Relaxed structures from a DFT study of a free-standing (101) film of 8 cation layers cut from polar orthorhombic (Pca21) ZrO2; polar axis c, at -1.5% biaxial strain, bare, faces named by its polarization as cut

They can include metastable forms, forms that only their symmetry keeps from distorting, and reference structures, such as a clean host or a free molecule. Many lattices were held, and may come from another functional. Learned potentials proposed many of the starting structures, and made any amorphous part.

A bulk crystal (ZrO2), relaxed in r2SCAN+rVV10 with the lattice of the film's plane held:
{"group": "Pc", "cell": {"a": 5.079, "b": 4.986, "c": 5.271, "beta": 91.63}, "sites": [["O", "2a", 0.0061, 0.4572, 0.7337], ["O", "2a", 0.3876, 0.0749, 0.1306], ["O", "2a", 0.5063, 0.4592, 0.7642], ["O", "2a", 0.8886, 0.0737, 0.3715], ["Zr", "2a", 0.2572, 0.2697, 0.4679], ["Zr", "2a", 0.7561, 0.2671, 0.032]]}

A film (32 O and 16 Zr atoms), relaxed in r2SCAN+rVV10:
48
Lattice="4.9863 0 0 0 7.2154 0 0 0 28.2" pbc="T T F"
O 2.032 5.784 7.012
O 4.728 2.557 7.386
O 2.159 1.997 7.719
Zr 1.182 0.148 7.789
Zr 1.077 4.013 7.795
O 4.765 5.673 7.897
Zr 3.641 2.181 9.087
O 2.485 4.152 9.291
O 4.898 0.552 9.429
O 2.382 7.209 9.461
O 0.017 3.744 9.686
Zr 3.853 5.725 9.66
O 2.705 2.202 11.032
O 0.198 5.854 11.19
Zr 1.388 3.821 11.337
Zr 1.394 0.339 11.351
O 2.669 5.518 11.525
O 0.299 1.983 11.696
O 2.645 0.43 12.977
O 0.149 4.063 13.036
Zr 3.909 2.058 13.193
Zr 3.885 5.659 13.191
O 2.608 3.649 13.301
O 0.149 0.073 13.367
O 2.642 5.797 14.834
O 0.117 2.221 14.899
Zr 1.393 0.213 15.01
Zr 1.415 3.813 15.008
O 2.645 1.807 15.164
O 0.151 5.44 15.224
O 2.792 3.886 16.506
O 0.176 0.353 16.676
Zr 3.887 5.53 16.849
Zr 3.882 2.049 16.864
O 2.691 0.016 17.011
O 0.211 3.667 17.169
Zr 1.36 0.144 18.541
O 2.511 2.125 18.516
O 4.875 5.875 18.739
O 2.404 5.318 18.772
O 4.977 1.716 18.912
Zr 1.147 3.689 19.115
O 2.272 0.196 20.306
Zr 3.57 1.857 20.407
Zr 3.675 5.723 20.411
O 4.65 3.871 20.481
O 2.233 3.314 20.815
O 4.526 0.086 21.188

A film (32 O and 16 Zr atoms), relaxed in r2SCAN+rVV10:
48
Lattice="4.9863 0 0 0 7.2154 0 0 0 28.2" pbc="T T F"
O 0.582 2.128 7.024
O 2.897 6.133 7.388
O 0.476 5.564 7.725
Zr 1.549 0.36 7.798
Zr 1.435 3.705 7.798
O 2.841 2.024 7.898
Zr 3.972 5.746 9.089
O 0.14 0.502 9.297
O 2.714 4.118 9.428
O 0.238 3.565 9.471
O 2.606 0.093 9.687
Zr 3.754 2.077 9.663
O 4.89 5.774 11.052
O 2.413 2.2 11.178
Zr 1.236 0.182 11.333
Zr 1.228 3.897 11.366
O 4.933 1.872 11.533
O 2.315 5.552 11.688
O 2.482 0.417 13.018
O 4.967 3.995 12.998
Zr 3.736 2.018 13.221
Zr 3.709 5.622 13.157
O 0.015 0.013 13.32
O 2.469 3.632 13.347
O 4.975 2.172 14.883
O 2.523 5.77 14.857
Zr 1.255 0.166 14.98
Zr 1.283 3.777 15.048
O 2.507 1.769 15.186
O 0.025 5.405 15.204
O 2.679 3.85 16.515
O 0.059 0.313 16.67
Zr 3.764 5.506 16.837
Zr 3.756 2.003 16.869
O 2.579 7.203 17.026
O 0.104 3.627 17.149
Zr 1.238 0.109 18.541
O 2.387 2.094 18.517
O 4.756 5.834 18.732
O 2.281 5.285 18.773
O 4.853 1.685 18.906
Zr 1.021 3.657 19.112
O 2.152 0.163 20.305
Zr 3.446 1.827 20.404
Zr 3.557 5.694 20.405
O 4.522 3.837 20.479
O 2.101 3.275 20.813
O 4.412 0.056 21.176
